MgAs2 (Cmce)

This crystal was derived from MgP2 (Cmce; itself a constructed crystal) by replacing P by As.

How was it computed?
The geometry is from r2SCAN (VASP, 450 eV cutoff) under symmetry constraints. Single-point runs followed with the hybrid HSE06 (VASP). Values from PBEsol (VASP) follow a separate relaxation.

Computing times, on virtual CPUs of a shared Intel Xeon server
Method | k-points | One run
r2SCAN (VASP) | 6×6×3 | 5.2 min on 2 CPUs
PBEsol (VASP) | 6×6×3 | 2.8 min on 1 CPU
LAK (VASP) | 6×6×3 | 8.6 min on 1 CPU
TM (VASP) | 6×6×3 | 2.3 min on 4 CPUs
HSE06 (VASP) | 6×6×4 | 14 min on 16 CPUs
B3PW91 (VASP) | 4×4×2 | 3.5 min on 16 CPUs
One run is the wall time to compute the 18-atom cell from scratch, at fixed geometry with those k-points, plus any analysis of its bands, orbitals and charges, which differs between methods. HSE06 (VASP) takes its exact exchange from every second k-point along each axis.

What does the calculation predict?
Property | r2SCAN | HSE06 | PBEsol
Band gap (eV) | 0.24 | 0.47 | 0.00
Formation energy (eV/atom) | −0.388 | n/a | −0.285
Volume per atom (Å³) | 21.63 | n/a | 21.35
Bulk modulus (GPa) | 57 | n/a | 57
Shear modulus (GPa) | 35 | n/a | 31
Debye temperature from elasticity (K) | 331 | n/a | 315

The r2SCAN gap is so narrow that the bands may be crossed or inverted. The hybrid B3PW91 in the program VASP disagrees on the band gap, giving 0.82 eV.

What is known of its stability?
At 0 K, the machine-learned potential SevenNet-l3i5 finds no imaginary vibration in a supercell of 72 atoms.

Where are the atoms?
The crystal is orthorhombic (Cmce). Its primitive cell in POSCAR format:
MgAs2
1.0
3.9533 -4.3022 0
3.9533 4.3022 0
0 0 11.4432
Mg As
6 12
Direct
0.5 0.5 0.5
0 0 0
0.305 0.695 0.857
0.695 0.305 0.143
0.195 0.805 0.357
0.805 0.195 0.643
0.272 0.728 0.116
0.728 0.272 0.884
0.228 0.772 0.616
0.772 0.228 0.384
0.6855 0.7798 0.1447
0.3145 0.2202 0.8553
0.8145 0.7202 0.6447
0.1855 0.2798 0.3553
0.7798 0.6855 0.8553
0.2202 0.3145 0.1447
0.7202 0.8145 0.3553
0.2798 0.1855 0.6447